Relaxed point defects in BaGaSmSrS5 (Ima2)

Each is one defect in a periodic cell, named by the atoms that it adds and removes. Nearby atoms may have rearranged, and its site needn't be the most stable one. Unless it was free, the lattice is the bulk crystal's, which may come from another functional.

S in place of one Ba atom (Ba7Ga8S41Sm8Sr8, charge -3, atomic moments summing to 0.7 μB), relaxed in r2SCAN:
72
Lattice="0 -8.0438 7.9609 0 -8.0438 -7.9609 13.5225 0 0" pbc="T T T"
S 13.106 -8.16 -6.518
Sr 10.429 -7.015 -5.492
Sr 3.233 -9.155 -5.389
S 8.186 -9.389 -5.171
S 5.349 -6.709 -5.187
S 11.764 -9.793 -4.878
S 1.765 -6.384 -4.823
Ga 0.093 -7.923 -4.385
Ga 6.773 -8.042 -4.063
Ba 6.832 -4.049 -4.004
S 9.95 -12.057 -3.933
S 3.621 -4.014 -3.934
S 1.467 -9.105 -2.958
S 12.052 -7.046 -2.947
S 5.215 -9.079 -2.835
S 8.31 -6.998 -2.827
Sm 10.105 -9.429 -2.702
Sm 3.438 -6.635 -2.667
Sr 3.337 -10.725 -1.379
Sr 10.21 -5.358 -1.408
S 8.177 -2.83 -1.293
Sr 10.198 -13.396 -1.246
S 5.34 -13.294 -1.235
S 1.534 -13.224 -1.165
S 12.06 -10.815 -1.175
S 1.472 -5.249 -1.174
S 11.991 -2.853 -1.195
Sr 3.344 -2.68 -1.241
S 8.245 -10.788 -1.089
S 5.284 -5.305 -1.062
S 10.164 -8.17 -0.052
Ba -0.001 -8.04 -0.107
S 9.953 -0.253 -0.08
S 3.446 -15.859 -0.011
Ga 0.005 -12.093 0.027
Ga 6.804 -12.131 0.014
Ba 6.771 -8.043 -0.031
S 3.343 -7.911 -0.049
Ga 6.747 -3.963 0.005
Ga 0.004 -3.946 0.022
S 5.263 -10.958 1.138
S 8.278 -5.124 1.149
S 8.346 -13.189 1.24
S 1.531 -10.935 1.213
S 12.019 -5.16 1.172
S 5.213 -2.898 1.237
Sm 10.132 -2.796 1.248
Sm 3.39 -13.31 1.279
S 11.939 -12.92 1.321
Sm 10.164 -10.714 1.296
Sm 3.364 -5.36 1.303
S 1.6 -3.119 1.317
Sr 3.409 -9.339 2.696
Sr 10.149 -6.735 2.683
S 8.221 -9.286 2.794
S 12.061 -9.259 2.784
S 1.486 -6.806 2.822
S 5.307 -6.804 2.766
Ba 13.504 -11.972 4.023
S 10.145 -11.848 3.963
Ga 0.003 -8.044 4.022
Ga 6.761 -8.032 3.976
S 3.412 -4.227 3.976
Ba 0.04 -4.101 4.023
Ba 6.727 -4.032 3.977
S 1.552 -9.182 5.123
S 11.976 -6.917 5.129
S 5.228 -9.05 5.227
S 8.289 -6.964 5.183
Sm 10.165 -9.331 5.294
Sm 3.338 -6.748 5.326
Ba 6.744 -8.038 7.95

S in place of one Sr atom (Ba8Ga8S41Sm8Sr7, charge -2), loosely relaxed in r2SCAN:
72
Lattice="0 -8.0438 7.9609 0 -8.0438 -7.9609 13.5225 0 0" pbc="T T T"
Ba 13.494 -8.016 -7.895
Sr 3.401 -9.361 -5.294
Sr 10.144 -6.734 -5.225
S 8.285 -9.32 -5.109
S 12.043 -9.3 -5.121
S 1.481 -6.807 -5.139
S 5.363 -6.804 -5.15
Ba 0 -12.019 -3.956
S 10.177 -11.899 -3.963
Ga 0.015 -8.049 -3.961
Ga 6.813 -8.047 -3.978
S 3.411 -4.312 -3.974
S 1.532 -9.184 -2.775
S 5.28 -9.157 -2.809
S 8.303 -6.982 -2.72
S 12.01 -7.001 -2.725
Sm 3.397 -6.765 -2.7
Sm 10.14 -9.348 -2.646
Sr 3.492 -10.84 -1.365
Sr 3.39 -2.74 -1.367
Sr 10.118 -13.362 -1.282
Sr 10.172 -5.296 -1.294
S 5.306 -13.39 -1.184
S 1.464 -5.268 -1.168
S 5.337 -5.294 -1.159
S 1.521 -13.37 -1.123
S 8.241 -10.818 -1.144
S 12.053 -10.75 -1.084
S 8.279 -2.739 -1.128
S 12.026 -2.73 -1.116
Ga 13.476 -12.147 -0.073
S 3.396 -7.816 -0.12
S 3.441 -15.976 0.001
Ga 6.718 -12.067 0.02
S 10.128 -8.202 0.02
Ga 0.002 -4.008 -0.008
Ga 6.792 -4.026 -0.01
S 10.147 -0.13 0.018
Ba 6.779 -0.009 -0.008
Ba 6.665 -8.099 0.073
Ba 0.152 -8.041 0.121
S 1.76 -11.215 0.984
S 8.289 -13.147 1.218
S 5.203 -10.976 1.206
S 8.334 -5.072 1.225
S 12.001 -5.095 1.214
S 1.533 -2.942 1.211
S 5.263 -2.943 1.195
Sm 3.487 -13.467 1.277
S 11.999 -13.132 1.255
Sm 10.129 -10.737 1.325
Sm 3.398 -5.391 1.288
Sm 10.165 -2.704 1.295
S 1.773 -9.708 2.335
Sr 10.159 -6.753 2.699
S 8.212 -9.327 2.826
S 5.356 -6.694 2.833
S 11.945 -9.268 2.919
S 1.403 -6.565 2.946
Ba 0.184 -11.927 3.947
Ba 6.67 -11.99 3.959
S 10.144 -11.915 3.986
Ga 6.73 -8.051 3.965
Ga 0.039 -8.047 3.979
S 3.43 -4.182 3.956
Ba 6.781 -4.038 3.987
Sm 3.39 -6.878 5.127
S 8.31 -6.972 5.165
S 11.993 -6.925 5.208
Sm 10.155 -9.337 5.279
S 5.298 -9.117 5.268
S 1.423 -8.992 5.453

S in place of one Sr atom (Ba8Ga8S41Sm8Sr7, charge -4), loosely relaxed in r2SCAN:
72
Lattice="0 -8.0438 7.9609 0 -8.0438 -7.9609 13.5225 0 0" pbc="T T T"
Ba 6.82 -8.013 -7.903
Ba 13.47 -8.019 -7.923
S 3.365 -7.919 -7.838
Sr 3.376 -9.489 -5.313
Sr 10.149 -6.738 -5.208
S 8.306 -9.273 -5.096
S 11.976 -9.279 -5.092
S 1.444 -6.759 -5.098
S 5.302 -6.758 -5.093
Ba 6.833 -12.013 -3.97
Ba 13.427 -12.038 -3.988
S 10.132 -11.894 -3.956
Ga 13.507 -8.056 -3.984
Ga 6.773 -8.049 -3.988
S 3.381 -4.228 -3.947
S 1.507 -9.274 -2.893
S 5.248 -9.262 -2.89
S 8.281 -7.023 -2.695
S 11.994 -7.04 -2.69
Sm 3.373 -6.725 -2.747
Sm 10.138 -9.376 -2.645
Sr 10.136 -13.378 -1.282
Sr 3.38 -10.877 -1.305
Sr 10.152 -5.24 -1.346
S 1.365 -5.282 -1.228
S 5.37 -5.303 -1.173
Sr 3.372 -2.816 -1.239
S 8.262 -2.672 -1.24
S 12.002 -2.705 -1.2
S 1.472 -13.37 -1.143
S 5.273 -13.386 -1.122
S 8.246 -10.887 -1.129
S 12.033 -10.864 -1.124
S 3.368 -8.002 -0.336
Ba 6.682 -8.241 -0.051
Ba 0.073 -8.203 -0.031
S 10.113 -8.232 0.019
Ga 6.794 -3.98 -0.042
Ga 13.481 -4.023 -0.012
S 10.151 -0.076 0.002
Ga 0.059 -12.087 0.057
Ga 6.695 -12.102 0.062
S 8.505 -4.854 1.089
S 1.571 -10.962 1.221
S 5.186 -10.97 1.219
S 11.808 -4.925 1.15
S 1.356 -2.77 1.17
S 5.397 -2.768 1.18
Sm 10.155 -2.615 1.182
Sm 3.376 -13.34 1.337
S 8.273 -13.161 1.265
S 12.004 -13.156 1.25
Sm 10.132 -10.78 1.343
Sm 3.458 -6.143 1.698
S 6.146 -6.484 2.441
S 0.794 -6.511 2.484
Sr 10.059 -6.743 2.654
S 8.241 -9.4 2.88
S 12.017 -9.368 2.851
S 3.503 -8.297 3.039
Ga 0.03 -8.012 3.93
Ga 6.685 -8.029 3.945
Ba 6.631 -11.956 3.996
S 10.156 -11.978 3.966
Ba 0.112 -11.938 3.984
S 3.415 -4.436 3.974
Sm 10.14 -9.341 5.23
S 8.325 -6.995 5.194
S 11.938 -6.963 5.152
Sm 3.372 -7.061 5.348
S 1.314 -9.096 5.403
S 5.444 -9.095 5.469

S in place of one Sr atom (Ba8Ga8S41Sm8Sr7, charge -1, atomic moments summing to 0.6 μB), relaxed in r2SCAN:
72
Lattice="0 -8.0438 7.9609 0 -8.0438 -7.9609 13.5225 0 0" pbc="T T T"
Ba 0.007 -8.048 -7.931
Sr 3.409 -9.358 -5.276
Sr 10.143 -6.74 -5.258
S 8.264 -9.334 -5.099
S 12.042 -9.307 -5.114
S 1.494 -6.808 -5.13
S 5.361 -6.823 -5.14
Ba 13.516 -12.021 -3.951
S 10.172 -11.912 -3.965
Ga 0.017 -8.056 -3.966
S 3.406 -4.298 -3.97
Ga 6.798 -8.067 -3.948
S 12 -6.941 -2.787
Sm 10.115 -9.349 -2.672
S 1.527 -9.151 -2.732
S 5.243 -9.118 -2.748
S 8.297 -6.971 -2.731
Sm 3.363 -6.734 -2.704
Sr 3.394 -2.754 -1.357
Sr 10.13 -13.359 -1.278
Sr 3.47 -10.877 -1.345
Sr 10.138 -5.29 -1.298
S 5.309 -13.403 -1.17
S 1.461 -5.256 -1.166
S 1.519 -13.371 -1.081
S 8.246 -10.809 -1.143
S 12.06 -10.725 -1.118
S 5.282 -5.375 -1.082
S 8.26 -2.77 -1.14
S 12.029 -2.75 -1.12
Ga 13.488 -12.086 -0.086
S 3.417 -15.987 -0.014
Ga 6.725 -12.068 0.017
S 10.135 -8.192 0.006
S 3.373 -7.854 0.001
Ba 13.446 -7.904 0.023
Ga 6.771 -4.05 -0.009
Ga 0.003 -4.003 0.011
S 10.142 -0.153 0.015
Ba 6.78 -0.027 -0.003
Ba 6.699 -8.116 0.101
S 1.76 -11.22 1.105
S 8.297 -13.136 1.22
S 12.025 -13.112 1.236
S 5.211 -10.983 1.209
S 8.318 -5.087 1.229
S 11.992 -5.1 1.216
S 1.525 -2.933 1.232
S 5.257 -2.946 1.2
Sm 3.523 -13.485 1.294
Sm 10.143 -10.744 1.319
Sm 10.148 -2.709 1.305
Sm 3.408 -5.346 1.357
S 1.999 -9.378 1.919
Sr 10.151 -6.759 2.709
S 8.245 -9.32 2.837
S 12.056 -9.308 2.85
S 5.359 -6.698 2.868
S 1.421 -6.578 2.952
Ba 0.093 -12.011 4.005
Ba 6.679 -12.004 3.952
S 10.159 -11.906 3.977
Ga 6.745 -8.056 3.984
Ga 0.044 -8.039 3.983
S 3.425 -4.173 3.982
Ba 6.787 -4.047 4.004
Sm 3.41 -6.909 5.145
S 8.321 -6.98 5.184
S 11.989 -6.958 5.201
Sm 10.159 -9.353 5.283
S 1.451 -9.092 5.343
S 5.314 -9.144 5.269

S in place of one Sr atom (Ba8Ga8S41Sm8Sr7, charge -3, atomic moments summing to 0.7 μB), relaxed in r2SCAN:
72
Lattice="0 -8.0438 7.9609 0 -8.0438 -7.9609 13.5225 0 0" pbc="T T T"
Ba 6.788 -8.038 -7.925
Ba 13.501 -8.043 -7.941
Sr 3.38 -9.454 -5.304
Sr 10.146 -6.754 -5.221
S 8.283 -9.3 -5.111
S 11.994 -9.296 -5.11
S 1.445 -6.77 -5.117
S 5.306 -6.774 -5.115
Ba 6.816 -12.051 -3.968
Ba 13.456 -12.048 -3.973
S 10.143 -11.903 -3.963
Ga 6.771 -8.06 -3.993
Ga 13.508 -8.059 -3.991
S 3.383 -4.235 -3.946
S 1.505 -9.264 -2.885
S 5.254 -9.262 -2.881
Sm 3.375 -6.744 -2.759
S 8.282 -7.021 -2.716
S 11.997 -7.028 -2.709
Sm 10.14 -9.388 -2.645
Sr 10.145 -13.382 -1.275
Sr 3.381 -10.826 -1.273
Sr 10.14 -5.278 -1.319
Sr 3.377 -2.793 -1.28
S 1.411 -5.3 -1.186
S 5.343 -5.321 -1.166
S 8.248 -2.714 -1.198
S 12.026 -2.713 -1.19
S 1.469 -13.354 -1.125
S 5.285 -13.361 -1.113
S 8.245 -10.885 -1.132
S 12.038 -10.868 -1.122
S 3.369 -7.949 -0.317
Ba 6.686 -8.2 -0.057
Ba 0.075 -8.189 -0.049
S 10.125 -8.239 0.015
Ga 6.782 -4.027 -0.026
Ga 13.495 -4.029 -0.021
S 10.141 -0.115 -0.003
S 3.375 -15.955 0.102
Ga 0.055 -12.071 0.082
Ga 6.706 -12.077 0.083
S 1.571 -10.949 1.244
S 5.195 -10.948 1.242
S 11.844 -4.961 1.155
S 8.432 -4.95 1.16
S 1.425 -2.862 1.19
S 5.32 -2.879 1.192
Sm 10.142 -2.661 1.227
S 8.275 -13.17 1.262
S 12.007 -13.169 1.254
Sm 10.143 -10.793 1.336
Sm 3.379 -13.325 1.354
Sm 3.394 -5.816 1.512
S 0.871 -6.561 2.494
S 5.918 -6.582 2.498
Sr 10.133 -6.774 2.659
S 8.261 -9.397 2.881
S 12.024 -9.38 2.864
S 3.449 -8.05 2.931
Ga 0.017 -8.03 3.939
Ba 0.101 -11.972 3.995
Ba 6.654 -11.99 3.998
S 10.152 -11.98 3.984
Ga 6.747 -8.054 3.964
S 3.391 -4.38 3.988
S 8.332 -6.977 5.178
S 11.954 -6.974 5.169
Sm 10.143 -9.366 5.251
S 1.404 -9.066 5.337
S 5.373 -9.072 5.383
Sm 3.382 -6.922 5.387

S in place of one Sm atom (Ba8Ga8S41Sm7Sr8, charge +1), loosely relaxed in r2SCAN:
72
Lattice="0 -8.0438 7.9609 0 -8.0438 -7.9609 13.5225 0 0" pbc="T T T"
S 7.997 -9.247 -5.434
S 1.385 -6.833 -5.316
Sr 10.087 -6.814 -5.281
Sr 3.302 -9.288 -5.052
S 11.938 -9.28 -5.078
S 5.316 -6.549 -4.788
Ba 13.488 -12.056 -3.968
S 10.044 -11.858 -3.976
Ga 0.04 -8.045 -3.991
S 3.346 -4.311 -3.988
Ga 6.832 -8.223 -3.857
Ba 13.41 -4.148 -3.905
S 4.089 -5.973 -3.138
S 1.332 -9.37 -2.797
S 5.354 -9.394 -2.79
S 12.025 -6.946 -2.774
S 8.316 -7.047 -2.729
Sm 10.247 -9.363 -2.579
S 5.13 -5.139 -1.396
Sr 10.119 -13.362 -1.289
Sr 3.331 -10.672 -1.256
Sr 10.187 -5.327 -1.276
S 5.269 -13.304 -1.179
S 12.033 -2.763 -1.16
S 8.27 -2.727 -1.182
Sr 3.277 -2.618 -1.154
S 1.48 -13.39 -1.114
S 12.05 -10.853 -1.07
S 8.28 -10.797 -1.058
S 1.493 -5.236 -1.106
Ba 0.088 -8.01 -0.08
S 10.16 -0.158 -0.056
Ga 6.736 -12.055 0.011
S 10.229 -8.2 0.008
Ba 6.695 -8.101 -0.002
Ga 0.03 -4.001 0.019
Ga 6.884 -3.935 0.004
Ba 13.447 -0.034 0.026
S 3.596 -15.974 0.091
Ga 0.006 -12.133 0.078
S 3.409 -7.935 0.092
S 8.258 -5.193 1.144
S 5.12 -3.225 1.098
Sm 3.298 -13.479 1.154
S 8.2 -13.233 1.219
S 11.944 -13.185 1.233
S 11.97 -5.038 1.236
S 1.549 -11.097 1.349
S 5.184 -11.06 1.276
Sm 10.161 -10.764 1.297
Sm 3.233 -5.433 1.253
S 1.457 -2.812 1.277
Sm 10.158 -2.685 1.33
Sr 3.389 -9.207 2.626
S 8.248 -9.266 2.743
Sr 10.175 -6.768 2.66
S 1.419 -6.755 2.849
S 12.063 -9.375 2.87
S 5.272 -6.744 2.857
Ba 6.972 -11.888 3.943
Ga 6.746 -8.061 3.933
S 10.119 -11.926 3.972
Ga 13.513 -8.068 3.98
S 3.347 -4.206 3.951
Ba 6.748 -4.061 3.981
S 5.231 -9.218 5.119
S 8.3 -6.972 5.124
S 1.56 -9.125 5.17
S 11.994 -6.951 5.173
Sm 3.394 -6.673 5.228
Sm 10.221 -9.342 5.261
Ba 6.838 -8.003 7.755

S in place of one Sm atom (Ba8Ga8S41Sm7Sr8, charge -1), relaxed in r2SCAN:
72
Lattice="0 -8.0438 7.9609 0 -8.0438 -7.9609 13.5225 0 0" pbc="T T T"
S 5.464 -6.913 -5.519
S 1.334 -6.804 -5.319
Sr 10.115 -6.79 -5.273
S 8.289 -9.326 -5.11
S 11.976 -9.297 -5.108
Sr 3.351 -9.159 -5.043
Ba 6.754 -12.07 -3.954
S 10.131 -11.94 -3.958
Ga 0.035 -8.052 -3.987
Ga 6.71 -8.065 -4.038
Ba 13.488 -12.045 -3.928
S 3.556 -4.331 -3.882
Ba 13.464 -4.143 -3.893
S 1.333 -9.361 -2.781
S 5.389 -9.349 -2.816
S 11.991 -6.963 -2.786
S 8.173 -6.911 -2.773
S 4.488 -5.856 -2.823
Sm 10.135 -9.373 -2.677
Sr 10.145 -13.362 -1.295
Sr 3.364 -10.659 -1.26
Sr 10.128 -5.338 -1.295
S 5.305 -13.372 -1.182
S 8.228 -2.785 -1.235
S 1.462 -13.321 -1.138
S 8.255 -10.786 -1.111
S 12.033 -10.798 -1.06
S 1.47 -5.222 -1.086
S 12.009 -2.762 -1.131
Sr 3.256 -2.594 -1.112
S 4.947 -5.034 -0.97
S 3.326 -15.945 -0.088
Ba 0.087 -7.982 -0.076
Ga 6.754 -12.091 -0.025
S 10.128 -8.18 -0.037
Ba 6.675 -8.083 -0.026
Ga 0.023 -3.995 0.042
Ga 6.791 -3.907 0.02
S 10.112 -0.169 -0.026
Ba 13.476 -0.014 0.012
Ga 0.014 -12.083 0.074
S 3.367 -7.933 0.167
Sm 3.385 -13.525 1.247
S 11.956 -13.163 1.216
S 8.325 -13.141 1.172
S 5.218 -11.044 1.213
S 8.232 -5.137 1.168
S 11.966 -5.073 1.232
Sm 10.135 -10.749 1.266
S 5.208 -2.961 1.266
S 1.463 -2.831 1.331
Sm 10.165 -2.709 1.314
S 1.58 -11.128 1.385
Sm 3.228 -5.36 1.36
Sr 3.416 -9.264 2.671
Sr 10.132 -6.77 2.658
S 12.025 -9.351 2.812
S 8.209 -9.302 2.775
S 1.404 -6.745 2.911
S 5.273 -6.741 2.877
Ba 6.87 -12.103 3.872
S 10.138 -11.92 3.965
Ga 6.736 -8.062 3.973
Ga 13.487 -8.104 3.965
S 3.352 -4.189 3.999
S 1.502 -9.249 5.099
S 5.221 -9.193 5.168
S 8.304 -6.994 5.16
S 11.976 -7.014 5.193
Sm 10.167 -9.369 5.265
Sm 3.361 -6.698 5.257
Ba 6.805 -8.087 7.861

S in place of one Sm atom (Ba8Ga8S41Sm7Sr8, charge -3), relaxed in r2SCAN:
72
Lattice="0 -8.0438 7.9609 0 -8.0438 -7.9609 13.5225 0 0" pbc="T T T"
S 0.936 -6.747 -5.629
S 5.783 -6.735 -5.579
Sr 10.148 -6.785 -5.273
S 8.315 -9.328 -5.066
S 11.963 -9.342 -5.062
Sr 3.393 -9.051 -5.075
Ga 0.036 -8.027 -4.041
Ga 6.725 -8.023 -4.022
Ba 0.013 -12.025 -3.939
Ba 6.753 -12.028 -3.944
S 10.136 -11.961 -3.918
S 3.421 -4.173 -3.874
Ba 0.009 -4.144 -3.896
Ba 6.787 -4.125 -3.909
S 3.3 -6.202 -3.521
S 1.402 -9.293 -2.854
S 5.371 -9.31 -2.844
S 8.262 -6.957 -2.751
S 12.027 -6.957 -2.761
Sm 10.14 -9.37 -2.672
Sr 10.141 -13.333 -1.292
Sr 3.381 -10.747 -1.259
Sr 10.147 -5.345 -1.251
S 5.393 -13.354 -1.235
S 1.381 -13.348 -1.226
S 8.23 -10.736 -1.113
S 12.059 -10.737 -1.119
S 8.258 -2.825 -1.123
S 12.024 -2.83 -1.122
Sr 3.384 -2.706 -1.121
S 1.497 -5.213 -1.011
S 5.258 -5.227 -1.025
Ba 0.141 -8.003 -0.084
Ba 6.616 -8.009 -0.078
S 3.386 -15.938 -0.006
Ga 6.77 -12.088 0.017
Ga 13.512 -12.089 0.019
S 10.151 -8.147 0.001
S 10.144 -0.165 -0.009
Ga 0.056 -3.994 0.12
Ga 6.703 -4.007 0.102
S 3.378 -7.97 0.172
S 8.415 -13.031 1.193
S 11.86 -13.023 1.187
S 1.533 -11.071 1.273
S 5.223 -11.063 1.258
Sm 10.142 -10.699 1.258
Sm 3.378 -5.37 1.279
S 8.293 -5.081 1.282
S 11.989 -5.076 1.29
S 1.512 -2.792 1.342
S 5.252 -2.804 1.33
Sm 10.137 -2.726 1.351
Sm 3.359 -13.579 1.612
Sr 3.379 -9.295 2.675
Sr 10.142 -6.787 2.696
S 8.221 -9.36 2.841
S 12.064 -9.37 2.854
S 1.458 -6.744 2.891
S 5.304 -6.746 2.891
S 10.148 -11.94 4.011
Ga 0.003 -8.071 3.967
Ga 6.759 -8.071 3.969
S 3.382 -4.208 3.984
S 1.541 -9.197 5.156
S 5.222 -9.196 5.158
S 8.32 -7.03 5.19
S 11.964 -7.023 5.183
Sm 10.14 -9.421 5.29
Sm 3.381 -6.674 5.321
Ba 13.468 -8.158 7.83
Ba 6.809 -8.143 7.855

S in place of one Sm atom (Ba8Ga8S41Sm7Sr8, charge -5), relaxed in r2SCAN:
72
Lattice="0 -8.0438 7.9609 0 -8.0438 -7.9609 13.5225 0 0" pbc="T T T"
S 0.799 -6.69 -5.535
S 5.978 -6.686 -5.535
Sr 10.138 -6.755 -5.272
S 8.339 -9.323 -5.087
S 11.946 -9.324 -5.09
Sr 3.382 -9.375 -4.942
S 10.141 -11.975 -3.965
Ga 0.06 -8.07 -3.977
Ga 6.7 -8.07 -3.972
Ba 0.065 -4.047 -3.909
Ba 6.699 -4.043 -3.904
S 3.388 -6.962 -3.495
S 1.25 -9.534 -2.819
S 5.511 -9.538 -2.818
Sm 10.141 -9.352 -2.692
S 8.268 -6.994 -2.72
S 12.013 -6.991 -2.731
S 1.23 -13.32 -1.388
S 5.542 -13.329 -1.39
Sr 10.141 -13.29 -1.304
Sr 10.143 -5.333 -1.282
Sr 3.381 -10.812 -1.192
Sr 3.382 -2.671 -1.192
S 8.305 -10.731 -1.118
S 11.975 -10.74 -1.122
S 1.501 -5.25 -1.102
S 5.255 -5.247 -1.099
S 8.243 -2.787 -1.146
S 12.044 -2.78 -1.147
Ba 0.157 -8.067 -0.113
Ba 6.602 -8.063 -0.107
Ga 6.784 -12.064 -0.015
Ga 13.5 -12.065 -0.014
S 10.152 -8.13 0.023
Ga 0.061 -4.036 0.036
Ga 6.699 -4.037 0.037
S 10.141 -0.143 -0.028
S 3.383 -15.872 0.102
S 3.385 -7.985 0.107
S 8.447 -12.994 1.163
S 11.84 -13 1.165
S 1.457 -10.977 1.213
S 5.293 -10.997 1.218
Sm 10.142 -10.689 1.236
Sm 3.376 -5.417 1.211
S 8.323 -5.07 1.211
S 11.956 -5.062 1.212
S 1.488 -2.818 1.264
S 5.277 -2.814 1.265
Sm 10.141 -2.695 1.321
Sm 3.388 -13.738 2.32
Sr 3.38 -9.22 2.69
S 1.369 -6.756 2.718
S 5.384 -6.754 2.731
Sr 10.143 -6.788 2.665
S 8.231 -9.363 2.871
S 12.046 -9.366 2.887
Ga 6.777 -8.008 3.949
Ba 6.827 -4.041 3.928
Ba 13.457 -4.04 3.929
S 10.14 -11.948 4.012
Ga 13.507 -8.005 3.95
S 3.38 -4.282 3.952
S 3.375 -11.695 4.063
S 1.521 -8.999 5.226
S 5.244 -9.005 5.226
S 8.372 -7.007 5.157
S 11.914 -7.002 5.159
Sm 10.14 -9.41 5.265
Sm 3.383 -6.659 5.508
Ba 6.81 -8.094 7.864
Ba 13.476 -8.089 7.864

S in place of one Sm atom (Ba8Ga8S41Sm7Sr8, charge -2, atomic moments summing to 0.6 μB), loosely relaxed in r2SCAN:
72
Lattice="0 -8.0438 7.9609 0 -8.0438 -7.9609 13.5225 0 0" pbc="T T T"
S 0.959 -6.66 -5.539
S 5.693 -6.749 -5.477
Sr 10.146 -6.791 -5.273
S 8.321 -9.333 -5.074
S 11.961 -9.337 -5.083
Sr 3.458 -9.109 -5.099
Ga 6.764 -8.033 -3.997
Ga 13.512 -8.038 -4.03
S 3.505 -4.289 -3.958
Ba 0.023 -12.014 -3.932
Ba 6.764 -12.047 -3.94
S 10.142 -11.958 -3.921
Ba 6.879 -4.113 -3.93
Ba 13.452 -4.079 -3.876
S 2.95 -6.215 -3.688
S 1.439 -9.236 -2.884
S 5.389 -9.307 -2.825
S 12.018 -6.948 -2.751
Sm 10.146 -9.375 -2.667
S 8.29 -6.953 -2.741
Sr 10.139 -13.34 -1.288
Sr 3.377 -10.683 -1.264
Sr 10.151 -5.343 -1.227
S 5.334 -13.372 -1.139
S 1.45 -13.343 -1.15
S 8.243 -10.75 -1.111
S 12.091 -10.733 -1.12
S 5.24 -5.257 -1.076
S 8.263 -2.828 -1.125
S 12.019 -2.812 -1.115
Sr 3.376 -2.708 -1.12
S 1.495 -5.179 -1.001
Ba 0.124 -7.971 -0.068
Ba 6.637 -8.002 -0.06
Ba 6.814 -0.106 -0.063
Ba 13.472 -0.109 -0.105
S 3.382 -15.958 -0.009
Ga 6.777 -12.077 0.024
Ga 13.52 -12.076 0.037
S 10.158 -8.162 0.004
S 10.139 -0.171 -0.002
S 3.366 -7.955 0.149
Ga 0.046 -3.97 0.135
Ga 6.707 -4.05 0.052
S 8.397 -13.052 1.206
S 11.882 -13.058 1.182
S 5.232 -11.026 1.25
S 1.548 -11.08 1.304
Sm 10.154 -10.712 1.258
Sm 3.389 -5.374 1.286
S 8.279 -5.109 1.271
S 11.997 -5.084 1.295
S 5.256 -2.863 1.304
S 1.509 -2.776 1.35
Sm 10.128 -2.741 1.342
Sm 3.412 -13.521 1.361
Sr 3.367 -9.265 2.661
Sr 10.143 -6.78 2.709
S 8.243 -9.353 2.84
S 12.064 -9.353 2.845
S 5.298 -6.76 2.917
S 1.461 -6.729 2.908
S 10.165 -11.935 4.012
Ga 0.002 -8.066 3.974
Ga 6.759 -8.098 3.982
S 3.392 -4.205 3.999
S 5.221 -9.261 5.137
S 1.544 -9.2 5.155
S 8.295 -7.024 5.211
S 11.983 -7.009 5.204
Sm 10.14 -9.396 5.303
Sm 3.38 -6.683 5.29

S in place of one Sm atom (Ba8Ga8S41Sm7Sr8, charge -4, atomic moments summing to 0.6 μB), loosely relaxed in r2SCAN:
72
Lattice="0 -8.0438 7.9609 0 -8.0438 -7.9609 13.5225 0 0" pbc="T T T"
S 0.893 -6.62 -5.402
S 5.867 -6.622 -5.394
Sr 10.143 -6.747 -5.25
S 8.33 -9.297 -5.104
S 11.956 -9.3 -5.104
Sr 3.384 -9.44 -5.043
S 10.138 -11.944 -3.965
Ga 0.019 -8.068 -3.954
Ga 6.743 -8.072 -3.948
Ba 0.048 -3.996 -3.89
Ba 6.711 -3.998 -3.889
S 3.395 -6.95 -3.721
S 1.301 -9.474 -2.828
S 5.467 -9.484 -2.824
Sm 10.142 -9.351 -2.67
S 8.284 -6.999 -2.693
S 11.998 -6.995 -2.7
S 1.269 -13.323 -1.371
S 5.501 -13.33 -1.373
Sr 10.142 -13.293 -1.296
Sr 10.144 -5.325 -1.264
Sr 3.381 -10.796 -1.23
Sr 3.382 -2.715 -1.231
S 8.289 -10.736 -1.099
S 11.995 -10.741 -1.108
S 1.494 -5.28 -1.123
S 5.264 -5.276 -1.122
S 8.244 -2.767 -1.134
S 12.042 -2.762 -1.133
Ba 0.138 -8.073 -0.076
Ba 6.621 -8.065 -0.07
Ga 6.782 -12.078 -0.016
Ga 13.501 -12.078 -0.018
S 10.149 -8.153 0.04
Ga 0.046 -4.057 0.012
Ga 6.714 -4.058 0.012
S 10.141 -0.144 -0.017
S 3.381 -15.842 0.095
S 3.384 -8.007 0.085
S 8.412 -13.044 1.175
S 11.869 -13.041 1.174
S 1.506 -11.057 1.22
S 5.246 -11.069 1.223
Sm 3.378 -5.444 1.202
S 8.321 -5.079 1.215
S 11.96 -5.071 1.218
S 1.495 -2.855 1.229
S 5.272 -2.849 1.23
Sm 10.142 -10.713 1.262
Sm 10.143 -2.697 1.311
Sm 3.381 -13.581 2.015
Sr 3.381 -9.23 2.691
S 1.387 -6.771 2.74
Sr 10.145 -6.786 2.681
S 5.367 -6.769 2.752
S 8.22 -9.356 2.87
S 12.058 -9.356 2.88
S 3.378 -4.278 3.93
Ba 6.818 -4.033 3.928
Ba 13.465 -4.028 3.931
S 10.139 -11.94 4.01
S 3.374 -11.75 4.017
Ga 6.773 -8.011 3.977
Ga 13.511 -8.008 3.978
S 1.527 -9.009 5.249
S 8.36 -6.998 5.178
S 11.928 -6.992 5.181
Sm 10.142 -9.392 5.28
S 5.239 -9.014 5.251
Sm 3.384 -6.663 5.456
Ba 6.798 -8.069 7.929
Ba 13.487 -8.071 7.925
